Relaxed surfaces of Ag2GeS2Se (Cc)

Miller indices refer to the conventional cell with roughly a = 12.1 Å, b = 7.1 Å, c = 6.5 Å, beta = 90.2°. A slab's termination, or an adsorbate's site, needn't be the most stable one. Unless it was free, the lattice is the bulk crystal's, which may come from another functional.

A (100) slab (8 Ag, 4 Ge, 8 S and 4 Se atoms), relaxed in r2SCAN with the first 8 atoms held:
24
Lattice="6.522 0 0 0 7.1412 0 0 0 24.2376" pbc="T T F"
Ag 0.068 2.596 10.899
Ag 3.329 4.545 10.899
S 2.551 2.167 11.02
S 5.812 4.975 11.02
Se 5.818 1.389 13.218
Se 2.557 5.752 13.218
Ag 3.191 1.178 13.343
Ag 6.452 5.963 13.343
Se 2.56 2.074 7.13
Se 5.822 5.067 7.13
Ag 0.168 2.747 7.889
Ag 3.429 4.394 7.889
S 5.433 0.985 9.238
Ge 3.076 1.116 9.164
Ge 6.337 6.025 9.164
S 2.172 6.156 9.238
Ge 6.357 2.458 15.212
S 2.197 2.578 15.241
S 5.458 4.563 15.241
Ge 3.096 4.683 15.212
Ag 3.581 0.696 16.387
Ag 0.32 6.445 16.387
S 5.836 1.459 17.067
S 2.575 5.682 17.067

A (010) slab (12 Ag, 6 Ge, 12 S and 6 Se atoms), relaxed in r2SCAN with the first 12 atoms held:
36
Lattice="6.522 0 0 0.0362 12.0355 0 0 0 23.1626" pbc="T T F"
S 2.185 0.019 10.784
Ag 0.086 7.718 10.771
Ge 6.385 12.018 10.917
Ag 6.452 4.145 10.974
Se 2.557 4.019 11.185
S 2.569 7.839 11.2
S 5.812 1.821 11.963
Se 5.836 10.037 11.977
Ge 3.106 6 12.245
Ag 3.209 10.162 12.189
Ag 3.329 1.7 12.392
S 5.464 6.036 12.378
S 2.013 6.048 7.127
Se 2.719 10.149 7.378
S 2.729 1.776 7.456
Ge 0.098 6.029 8.037
Ag 0.408 2.107 8.119
Ag 0.327 9.826 8.195
Se 5.429 4.129 8.465
S 5.481 7.809 8.47
Ge 3.121 -0.001 8.635
Ag 2.695 4.068 8.55
Ag 2.852 7.879 8.705
S 5.578 12.026 8.798
S 2.299 6.008 14.365
Ag 6.095 1.862 14.457
Ge 6.401 6.017 14.528
Ag 5.974 10.085 14.613
S 2.202 1.791 14.692
Se 2.186 10.147 14.697
Ag 3.57 3.808 14.968
Ag 3.687 8.125 15.044
Ge 3.341 0.012 15.126
S 6.009 7.793 15.707
Se 5.962 4.132 15.784
S 5.255 0.031 16.036

A (110) slab (8 Ag, 4 Ge, 8 S and 4 Se atoms), relaxed in r2SCAN with the first 8 atoms held:
24
Lattice="6.522 0 0 0.0181 6.9973 0 0 0 24.9863" pbc="T T F"
Ag 0.068 2.787 11.12
Ge 3.088 0.557 11.512
S 5.446 0.52 11.645
S 2.551 2.672 11.551
Se 5.818 4.165 13.342
S 2.203 6.509 13.345
Ge 6.367 6.41 13.441
Ag 3.191 4.166 13.587
Se 5.866 0.77 7.097
S 2.213 3.272 7.085
Ge 0.285 2.711 7.798
Ag 3.442 1.26 7.922
S 5.74 4.058 9.119
Ag 3.208 3.798 9.386
Ag 6.427 6.552 9.417
Se 2.561 6.413 9.57
S 5.848 0.427 15.312
Ag 3.351 0.205 15.648
Se 2.477 2.766 15.728
Ag 6.344 2.958 15.666
Ag 0.218 5.649 16.888
Ge 3.519 4.243 17.142
S 2.544 6.05 17.735
S 5.448 3.76 17.903

A (310) slab (12 Ag, 6 Ge, 12 S and 6 Se atoms), relaxed in r2SCAN with the first 24 atoms held:
36
Lattice="6.522 0 0 0.0181 12.2864 0 0 0 26.0937" pbc="T T F"
S 5.812 5.229 10.523
Ag 3.329 4.795 10.628
Se 5.818 9.406 10.698
Ge 3.088 0.969 10.807
S 5.446 0.871 10.904
Ag 3.191 9.283 10.91
Ag 0.068 3.096 11.582
S 2.551 2.781 11.898
Ge 6.367 11.3 11.905
S 2.203 11.434 11.872
Se 2.557 6.983 12.059
Ag 6.452 7.229 12.064
S 5.83 11.289 14.021
Ag 3.347 10.856 14.125
Se 5.818 3.18 14.195
Ge 3.106 7.029 14.305
Ag 3.191 3.057 14.408
S 5.464 6.931 14.401
Ag 0.086 9.156 15.08
Ge 6.367 5.074 15.403
S 2.203 5.208 15.37
S 2.569 8.842 15.396
Se 2.557 0.757 15.556
Ag 6.452 1.003 15.562
Se 5.786 3.467 7.096
Ag 3.366 3.256 8.146
S 2.27 5.511 8.35
Se 2.606 0.794 8.555
Ge 0.312 4.741 8.675
Ag 0.217 1.764 8.84
Ag 3.617 4.218 17.333
Ge 3.576 1.314 17.532
S 5.913 5.109 17.526
S 5.521 0.545 17.933
Ag 0.203 2.76 17.927
S 2.539 2.6 18.907
